Relaxed structures from a DFT study of an O vacancy near the interface of amorphous Al2O3 on amorphous InGaZn4O7

They can include metastable forms and reference structures, such as a clean host or a free molecule. Learned potentials proposed many of the starting structures, and made any amorphous part.

A periodic cell (Al104Ga22In22O309Zn88, charge +1, net moment 1 μB), relaxed in HSE06:
545
Lattice="11 11 0 -11 11 0 0 0 25.5228" pbc="T T T"
Zn 2.6 6.691 0.041
Al -7.379 12.289 0.045
Zn 3.524 15.419 0.025
Zn 0.604 12.397 0.075
O 5.468 14.901 0.146
Zn 0.404 1.108 0.188
Al -0.251 4.551 0.222
O -2.372 7.783 0.162
Al -0.437 15.596 0.156
Zn -5.972 8.629 0.33
Zn 5.166 8.622 0.273
O -2.414 18.707 0.275
Zn -0.466 18.958 0.294
Zn 2.192 18.021 0.412
Zn -0.398 7.897 0.465
O 6.973 9.655 0.55
O -3.858 9.823 0.531
Ga 6.69 11.441 0.472
Ga -4.319 11.559 0.456
O -5.675 14.997 0.545
In -3.398 5.859 0.678
O 3.264 8.728 0.689
O -7.83 8.916 0.776
Zn 3.283 3.892 0.886
In -3.43 16.779 0.881
O 5.97 7.123 1.38
O -5.011 7.267 1.378
Zn -2.349 13.309 1.432
Zn 8.596 13.297 1.421
O 2.973 16.636 1.42
O 2.853 5.582 1.626
O -0.533 12.555 1.73
O 3.984 12.829 1.653
O -7.223 12.967 1.687
O -0.601 1.537 1.826
O -3.256 3.971 2.036
O -0.141 4.48 2.007
O -0.185 15.461 1.958
O 0.848 18.621 2.047
O 0.716 7.667 2.121
In -3.268 8.5 2.083
In 7.732 8.469 2.131
O 6.864 12.332 2.075
O -4.111 12.373 2.078
O -3.177 14.975 2.147
In 5.707 14.187 2.228
Zn -6.545 6.544 2.36
Zn 4.427 6.484 2.418
O -2.469 6.585 2.544
Zn 2.354 8.839 2.486
In -5.19 14.225 2.455
Zn 1.286 16.671 2.502
Zn 1.198 5.819 2.58
Zn -8.655 8.942 2.623
Zn -0.295 10.907 2.723
O -2.448 17.591 2.678
Zn 10.701 10.918 2.883
O -1.499 9.392 2.951
O 1.684 10.65 2.974
O -9.35 10.727 3.001
Ga 3.052 11.951 2.998
O -1.493 20.376 2.973
Zn 0.286 2.857 3.113
Ga -8.025 12.02 3.102
Zn 0.33 13.833 3.071
O 4.89 15.895 3.274
O 4.79 4.861 3.444
Zn -0.504 18.717 3.53
In -2.151 4.843 3.639
Zn -0.549 7.772 3.632
O -7.211 7.941 3.604
O 3.745 7.921 3.607
O -4.064 9.612 3.63
O 6.907 9.573 3.643
O 2.175 13.451 3.721
In -2.062 15.837 3.746
O 2.123 2.536 3.809
O 4.374 11.02 3.845
O -6.611 11.135 3.823
Zn 6.277 11.645 3.837
Zn -4.642 11.622 3.858
O 5.525 13.551 4.331
Zn -5.707 8.924 4.447
O -5.174 13.502 4.4
O 1.954 16.458 4.381
O 1.811 5.565 4.487
Zn 5.227 8.95 4.453
O -0.832 3.462 4.637
Ga -2.347 10.023 4.596
Ga 8.589 9.996 4.606
O -0.743 14.426 4.638
In 3.447 14.861 4.57
O -0.715 11.197 4.733
In 3.229 4.003 4.766
Zn -5.26 5.727 4.837
O 10.232 11.151 4.835
O 0.912 19.384 4.847
Zn 5.698 5.707 4.944
O 0.875 8.435 4.93
O -1.133 6.347 5.009
Zn 1.059 10.383 5.041
O -0.994 17.306 5.029
Zn 2.595 18.314 5.05
Zn 2.558 7.383 5.092
O -3.46 5.006 5.307
Zn -10.073 10.296 5.363
O -3.299 11.388 5.42
O 7.622 11.411 5.362
O -3.434 16.067 5.361
O -4.657 7.383 5.553
O 6.28 7.385 5.6
Zn -6.738 11.498 5.719
Zn 4.215 11.487 5.725
In 0.428 15.831 5.726
In 0.264 4.88 5.768
O -2.076 8.661 5.8
O -2.104 19.608 5.768
Ga -2.886 6.887 5.919
Ga -2.943 17.892 5.949
Zn -1.588 12.475 5.997
Zn 9.365 12.493 5.99
O 4.608 15.641 6.06
O -5.949 9.748 6.184
O 5.022 9.751 6.211
O 2.362 11.204 6.199
O -8.597 11.258 6.198
In -4.529 14.215 6.243
In 6.418 14.219 6.179
O -6.399 15.57 6.152
In -0.284 18.892 6.586
O 1.752 3.629 6.653
In -0.28 8.01 6.674
O 1.8 14.566 6.68
O 3.232 18.73 6.827
O 3.225 7.72 6.864
Zn -4.392 10.792 6.929
Zn 6.573 10.805 6.92
Zn 1.51 1.684 7.041
O -5.627 12.452 7.032
O 5.333 12.468 7.01
Zn 1.502 12.648 7.051
Zn -5.675 8.148 7.245
O -2.783 13.464 7.184
O 8.166 13.46 7.153
Zn 5.288 8.15 7.273
O 0.506 6.184 7.437
Zn -8.204 9.596 7.422
O 0.568 17.15 7.427
O 0.71 20.497 7.402
Zn 2.756 9.595 7.463
O -0.308 1.478 7.603
O -0.306 12.436 7.627
O -2.291 6.933 7.742
O 0.775 9.388 7.692
O -2.261 17.933 7.742
Zn 4.679 5.109 8.029
Zn 4.665 16.12 7.953
O -4.744 15.041 8.232
O 6.234 15.048 8.181
Zn 2.333 17.786 8.229
Zn 2.284 6.823 8.264
O 6.735 9.636 8.445
Ga 1.949 3.858 8.523
O -5.415 6.754 8.534
O -4.279 9.618 8.453
Ga 1.967 14.829 8.533
Zn -1.299 2.866 8.566
O 5.598 6.755 8.559
Zn -6.765 12.197 8.584
Zn 4.231 12.19 8.594
Zn -1.275 13.862 8.578
Zn 0.041 21.825 8.64
Zn 0.048 10.83 8.71
Zn -3.707 5.634 8.833
Zn -3.981 13.372 8.843
Zn 6.991 13.393 8.819
O -7.177 10.315 8.916
O 3.83 10.307 8.941
O -8.45 13.143 8.873
O 2.545 13.113 8.909
Zn -3.693 16.635 8.877
Zn -0.774 5.734 8.989
Zn -0.751 16.723 8.967
O 3.086 5.136 9.124
O 3.109 16.12 9.115
In -2.694 8.531 9.17
In 8.31 8.527 9.156
O 0.38 4.009 9.428
O -2.229 4.475 9.351
O 0.389 15.003 9.424
O -2.211 15.478 9.365
O -1.51 10.131 9.729
O 9.506 10.131 9.687
O 2.346 18.755 9.837
O 2.405 7.708 9.92
O -5.314 12.407 9.941
O 5.69 12.409 9.937
Zn -5.308 10.25 10.107
Zn 5.693 10.249 10.105
O -2.425 13.049 10.107
O 8.562 13.049 10.085
O -9.829 10.97 10.241
O -0.534 7.121 10.304
O 1.17 10.971 10.319
O -0.539 18.128 10.275
O -3.466 7.092 10.429
Zn -5.477 7.273 10.399
Zn 5.521 7.285 10.418
O -3.463 18.099 10.433
In -8.154 9.617 10.684
In 2.847 9.613 10.713
Ga 8.572 11.376 10.821
Ga -2.433 11.38 10.856
In -8.857 12.696 10.966
In 2.156 12.692 11.005
Ga -2.575 3.68 11.123
Ga 1.102 7.262 11.1
Ga -2.57 14.687 11.13
Ga 1.102 18.263 11.064
Zn 3.468 5.115 11.239
O -6.246 8.842 11.234
Zn 3.477 16.096 11.24
O 4.77 8.854 11.263
Zn 0.411 4.397 11.401
Zn -0.221 9.968 11.448
O -3.824 10.38 11.376
O 7.193 10.371 11.359
Ga -5.598 13.482 11.396
Ga 5.41 13.462 11.409
O -4.391 14.897 11.372
O 6.608 14.886 11.369
Zn 0.408 15.403 11.392
Zn -0.214 20.964 11.394
O -7.301 14.186 11.483
O 3.711 14.176 11.505
Zn -2.014 6.955 11.744
Zn -2.002 17.957 11.736
O -7.519 11.323 11.807
O 3.502 11.317 11.833
O -1.396 4.929 11.855
O -6.049 6.138 11.946
O -1.395 15.944 11.858
O 4.947 6.143 11.961
O 1.716 16.769 12.045
O 1.209 19.817 12.037
O 1.711 5.761 12.08
O 1.206 8.81 12.077
O 0.737 2.649 12.162
O -1.221 11.425 12.214
O 9.801 11.423 12.165
O 0.733 13.665 12.164
O -1.576 8.646 12.672
O -1.58 19.654 12.651
Zn -4.526 5.296 12.787
Zn -4.524 16.308 12.793
O -2.526 2.633 12.899
O -2.529 13.646 12.899
Zn -6.267 7.848 12.973
Zn 4.747 7.855 12.994
Zn -3.238 9.577 13.03
Zn 7.76 9.581 13.026
Ga -0.804 1.964 13.123
O -5.374 12.643 13.135
O 5.647 12.624 13.145
Ga -0.798 12.984 13.143
Al -6.886 11.536 13.409
Al 4.132 11.535 13.434
O -2.991 6.234 13.618
O -2.997 17.239 13.638
Zn 0.036 8.574 13.729
Zn 0.037 19.584 13.692
Zn -1.323 5.286 13.809
Zn -1.333 16.28 13.809
O 3.029 7.534 13.903
O 3.009 18.532 13.871
Al 2.032 6.069 14.038
Al 2.007 17.072 14.036
O -4.654 8.321 14.094
O 6.357 8.321 14.124
Ga -3.878 13.424 14.114
Ga 7.131 13.416 14.127
Zn -6.683 14.248 14.078
Zn 4.323 14.258 14.099
Zn 1.566 2.69 14.158
O 2.747 4.432 14.248
Zn 1.585 13.698 14.158
O 2.742 15.436 14.233
O 0.221 17.673 14.222
O 0.256 6.664 14.268
O -6.766 9.985 14.317
O -7.815 12.658 14.287
O 3.207 12.664 14.305
O 6.201 15.062 14.348
O 0.179 1.248 14.443
O -0.437 3.745 14.402
O 4.246 9.986 14.355
O 0.228 12.248 14.421
O -0.454 14.732 14.401
O -4.802 15.068 14.351
O -3.777 10.634 14.606
O 7.244 10.633 14.616
O 1.252 20.634 14.839
Al -8.134 8.921 14.93
O 1.262 9.63 14.871
Al -3.433 7.314 14.974
Al 2.877 8.922 14.963
Al -3.414 18.318 15
Al -5.203 9.755 15.233
Al 5.817 9.762 15.257
Al -10.629 10.992 15.571
Al 0.394 11.015 15.572
O -1.977 7.844 15.847
O -3.191 12.886 15.763
O 7.825 12.881 15.776
O -1.262 10.428 15.95
O -1.944 18.82 15.877
O 4.381 5.686 16.025
O 1.876 6.012 16.025
O 9.734 10.399 16.007
Al -2.853 11.179 15.967
Al 8.157 11.173 15.99
O 4.354 16.693 16.017
O 1.806 17.003 15.979
Al 0.169 17.714 16.045
Al -0.225 3.775 16.117
Al 0.24 6.693 16.084
Al -0.23 14.789 16.117
Al -5.082 15.769 16.064
Al 5.904 15.77 16.065
Al 2.997 4.426 16.154
O -4.18 6.366 16.232
O -6.411 14.234 16.153
O 4.606 14.251 16.172
Al 2.96 15.455 16.153
O 1.509 3.268 16.271
O 1.504 14.27 16.263
O -4.133 17.363 16.28
O -5.667 11.146 16.531
O -0.868 5.424 16.604
O -7.8 8.411 16.569
O 3.196 8.403 16.609
O 5.36 11.166 16.553
O -0.912 16.422 16.585
O -4.647 8.885 16.681
O 6.384 8.898 16.704
O -3.586 4.153 16.988
Al -1.256 8.968 16.953
O -3.61 15.146 17
Al -1.27 19.944 17.033
O 0.338 8.181 17.076
O -10.089 11.55 17.063
O 0.91 11.561 17.079
Al -6.164 12.758 17.076
Al 4.851 12.78 17.106
O 0.335 19.181 17.061
O -1.14 13.879 17.242
O -1.136 2.891 17.262
Al 3.505 6.505 17.386
Al 3.541 17.494 17.419
Al 1.621 2.004 17.528
Al -2.427 5.356 17.547
Al 1.627 13.021 17.537
Al -3.019 13.533 17.517
Al 7.984 13.529 17.533
Al -2.476 16.394 17.538
O -3.246 10.995 17.709
O 7.775 11.001 17.735
Al -4.554 7.453 17.782
Al 6.444 7.475 17.822
Al 1.926 8.639 17.839
Al 1.923 19.627 17.784
O 3.111 4.713 17.948
Al -4.899 10.226 17.938
O -7.711 12.524 17.929
O 3.295 12.533 17.935
O 3.083 15.739 17.94
Al 6.113 10.254 17.969
O -4.847 13.301 18.181
O 6.18 13.33 18.2
O -5.955 6.58 18.443
O 5.006 6.619 18.439
O -3.189 6.606 18.559
O 2.394 7.166 18.623
O -3.195 17.622 18.622
O 2.452 18.215 18.619
O -1.471 9.445 18.656
O -8.832 10.004 18.799
O 2.21 10.028 18.835
O -1.539 20.346 18.752
O 1.101 2.945 18.927
O 1.101 13.969 18.922
Al -0.791 3.082 19.122
O -1.82 4.58 19.117
O -4.949 8.824 19.072
O 6.032 8.845 19.081
O -2.195 12.897 19.076
O 8.816 12.894 19.099
Al -0.8 14.096 19.093
O -1.85 15.58 19.085
Al -2.031 11.142 19.216
Al 8.98 11.116 19.249
Al -7.69 11.282 19.188
Al 3.333 11.328 19.227
O -5.929 11.087 19.277
O 5.092 11.133 19.299
Al 2.479 4.158 19.461
Al 2.502 15.212 19.498
Al -5.311 14.089 19.657
Al 5.733 14.122 19.686
O -4.549 4.704 20.027
Al 5.176 5.937 20.05
Al -0.958 8.505 20.039
O -4.611 15.671 19.974
O 1.151 16.358 20.034
O 1.168 5.265 20.131
Al -2.821 5.651 20.137
Al -5.799 5.947 20.082
O 3.94 14.117 20.113
O -0.28 0.316 20.205
O 0.764 8.402 20.196
O -7.103 14.083 20.164
Al -2.874 16.564 20.174
Al -1.079 19.403 20.209
O 0.677 19.363 20.157
Al 2.069 6.935 20.342
O -0.287 11.274 20.265
Al 2.025 18.004 20.317
Al -9.856 10.11 20.379
Al 1.198 10.152 20.428
O -1.61 6.989 20.454
Al -5.916 8.651 20.547
O -3.23 10.825 20.523
O 7.758 10.853 20.542
Al 5.092 8.634 20.555
O 3.59 16.582 20.637
O 3.573 5.582 20.659
O -8.524 11.373 20.729
O -1.704 17.872 20.712
Al -4.887 11.318 20.757
O 2.494 11.394 20.787
Al 6.111 11.366 20.808
O 3.348 8.318 20.938
O -7.639 8.372 20.948
O -0.449 14.083 20.925
O -0.426 3.067 20.983
O 5.969 7.142 21.122
O -5.034 13.044 21.073
O 5.926 13.088 21.109
O -5.118 7.17 21.186
Al 0.499 15.487 21.386
Al 0.519 4.448 21.524
Al -0.24 1.435 21.621
O -1.501 9.216 21.585
O -5.639 9.993 21.646
O 5.343 9.992 21.632
Al -0.226 12.491 21.632
O -1.414 20.394 21.614
Al -6.595 13.561 21.833
Al 4.323 13.631 21.826
O -2.753 5.651 21.995
O 2.098 14.845 22.02
O -2.791 16.11 22
Al -2.015 7.386 22.133
O 1.919 17.726 22.129
O 1.87 6.597 22.206
Al -2.587 10.511 22.186
Al 8.398 10.555 22.208
O -9.979 10.021 22.302
O 2.025 3.981 22.414
O 0.99 10.074 22.376
Al 3.328 5.364 22.524
Al -8.581 11.222 22.487
O -1.75 12.16 22.466
Al 3.278 16.364 22.484
Al -1.661 17.585 22.461
Al 2.386 11.324 22.572
O 9.282 12.155 22.557
Al -7.975 8.091 22.729
Al 3.039 8.114 22.713
O -7.009 12.123 22.748
O -6.306 15.023 22.743
O -0.264 16.292 22.733
O 1.14 1.518 22.841
O 3.988 12.171 22.773
O 4.695 15.083 22.817
O -0.375 5.052 22.923
O 1.108 12.614 22.895
O 4.326 6.925 23.013
Al 6.097 7.127 22.977
O -3.37 8.023 23.004
O -4.132 11.346 23.015
O 6.841 11.401 22.958
Al -4.993 7.24 23.079
O -6.746 6.839 23.169
O -3.127 18.377 23.225
Al -0.435 20.373 23.238
Al -2.167 4.73 23.344
O -0.656 7.638 23.279
Al 5.132 10.595 23.337
O -0.482 18.626 23.332
Al -0.364 9.411 23.399
Al -5.878 10.563 23.375
O 7.538 14.422 23.408
O -7.692 9.841 23.463
O 3.343 9.84 23.462
Al -3.059 12.681 23.492
Al 7.917 12.709 23.542
Al 0.656 6.549 23.555
Al -3.189 15.589 23.585
Al 0.882 17.441 23.623
Al 1.671 14.277 23.711
Al 1.706 2.923 23.79
O 8.863 9.888 23.847
O -2.003 10.033 23.869
O 5.963 8.772 23.96
Al 6.014 15.244 24.008
O 1.941 7.901 24.146
O -5.226 8.898 24.111
O 2.282 16.111 24.067
O -4.623 16.516 24.131
O -4.391 5.884 24.203
O 1.982 18.895 24.247
Al -6.098 15.525 24.444
O 3.297 5.26 24.451
Al 7.775 8.696 24.513
Al -3.236 8.94 24.559
O 2.959 13.732 24.79
O -7.846 13.754 24.772
O 0.292 14.2 24.896
O 0.457 3.075 25.045
Al 2.154 9.535 24.985
Al -8.891 9.597 24.957
O 5.083 11.372 25.05
O 0.272 20.681 25.004
O -1.893 4.784 25.114
O 0.331 9.546 25.094
O -5.941 11.404 25.102
O -2.158 15.715 25.055
O -3.061 12.701 25.215
O 0.55 6.056 25.276
O 8.045 12.458 25.258
O -8.84 11.35 25.413
O 0.286 17.154 25.354
O 2.21 11.297 25.451
Al 3.651 12.332 25.512
